Relaxed structures: AlAs0.9375Sb0.0625/Al0.875Ga0.125As0.25P0.5625Sb0.1875 on AlAs0.875P0.125(001)

Each layer is strained to the substrate's lattice, and an alloy is one quasirandom cell.

Bulk Al0.875Ga0.125As0.25P0.5625Sb0.1875, strained in its (001) plane (14 Al, 4 As, 2 Ga, 9 P and 3 Sb atoms), relaxed in r2SCAN+rVV10:
32
Lattice="7.9762 0 0 0 7.9762 0 0 0 11.2615" pbc="T T T"
Al 7.965 4.052 0.72
Al 7.928 7.911 0.68
Ga 4.046 7.972 0.906
Al 3.993 3.992 0.978
P 1.921 4.025 2.168
P 6.054 4.021 2.169
As 1.934 7.949 2.156
P 6.056 7.942 2.164
Al 6.138 1.992 3.42
Al 1.83 2.04 3.478
Al 6.009 5.982 3.546
Ga 1.97 5.95 3.6
Sb 4.005 1.997 4.911
P 7.95 1.999 4.922
P 4.012 5.974 4.912
P 7.955 5.978 4.917
Al 7.929 3.998 6.237
Al 7.935 7.966 6.229
Al 4.041 4.129 6.4
Al 4.035 7.83 6.393
As 1.936 4.019 7.686
P 6.048 4.019 7.688
As 1.934 7.944 7.685
P 6.048 7.943 7.687
Al 6.082 1.998 8.987
Al 1.889 1.991 9.07
Al 1.827 5.983 9.138
Al 6.142 5.976 9.052
Sb 4.008 2.011 10.573
As 7.949 2.002 10.574
Sb 4.008 5.964 10.567
P 7.945 5.973 10.573

A superlattice of the two layers (44 Al, 28 As, 4 Ga, 15 P and 5 Sb atoms), relaxed in r2SCAN:
96
Lattice="7.9762 0 0 0 7.9762 0 0 0 34.1511" pbc="T T T"
Al 7.968 3.999 0.703
Al 0.002 7.966 0.69
Al 3.995 4.13 0.784
Al 3.984 7.83 0.769
As 1.975 4.018 2.165
As 6 4.02 2.179
As 1.975 7.945 2.164
As 5.999 7.944 2.16
Al 2.008 1.994 3.561
Al 5.967 1.99 3.563
Al 1.965 5.982 3.63
Al 6.01 5.986 3.635
As 0 1.993 4.97
As 3.987 1.993 5.021
As 3.987 5.983 5.038
As 0.001 5.983 5.085
Al 0 0.041 6.449
Al 0 3.947 6.448
Al 3.987 0.004 6.471
Al 3.988 3.984 6.469
As 1.978 0.029 7.891
As 5.997 0.029 7.891
As 1.978 3.959 7.891
As 5.997 3.959 7.891
Al 1.897 5.983 9.274
Al 6.079 5.982 9.275
Al 1.991 1.993 9.371
Al 5.985 1.994 9.373
As 0.001 1.993 10.813
As 3.987 1.992 10.808
As 0.001 5.984 10.814
Sb 3.987 5.984 10.814
Al 0 0.007 12.26
Al 3.989 0.103 12.349
Al 3.985 3.885 12.341
Al 0.005 3.982 12.254
As 1.974 0.026 13.737
As 6.004 0.027 13.739
As 1.975 3.963 13.736
As 6.003 3.962 13.719
Al 2.007 5.984 15.137
Al 5.97 5.972 15.126
Al 1.969 1.993 15.202
Al 6.011 2.005 15.193
As 7.971 5.97 16.533
As 3.994 2.009 16.603
As 3.994 5.969 16.584
As 7.975 2.004 16.655
Al 0.002 4.039 18.032
Al 7.937 7.925 17.989
Ga 4.032 7.973 18.012
Al 3.987 3.995 18.055
P 1.979 4.025 19.388
P 5.997 4.023 19.37
As 1.98 7.947 19.385
P 6.001 7.941 19.371
Al 6.099 1.995 20.636
Al 1.866 2.042 20.706
Ga 2.002 5.946 20.83
Al 5.978 5.979 20.765
P 7.946 2 22.115
P 7.953 5.976 22.119
Sb 4.006 1.997 22.181
P 4.017 5.973 22.176
Al 7.929 3.996 23.459
Al 7.934 7.968 23.451
Al 4.043 4.13 23.664
Al 4.036 7.829 23.655
As 1.927 4.018 24.937
P 6.059 4.02 24.937
As 1.925 7.944 24.934
P 6.058 7.944 24.935
Al 6.084 1.998 26.245
Al 1.885 1.99 26.331
Al 6.143 5.977 26.309
Al 1.824 5.983 26.398
Sb 4.01 2.012 27.84
As 7.945 2.001 27.841
Sb 4.009 5.963 27.837
P 7.942 5.973 27.836
Al 7.924 7.91 29.213
Al 7.961 4.054 29.251
Ga 4.052 7.973 29.448
Al 3.998 3.99 29.521
P 1.913 4.024 30.7
P 6.063 4.019 30.724
P 6.066 7.944 30.719
As 1.925 7.951 30.691
Al 1.818 2.041 32.018
Al 6.155 1.993 31.993
Ga 1.958 5.949 32.14
Al 6.018 5.981 32.115
Sb 3.993 1.999 33.44
P 3.995 5.973 33.445
P 7.968 2.001 33.515
P 7.968 5.976 33.51
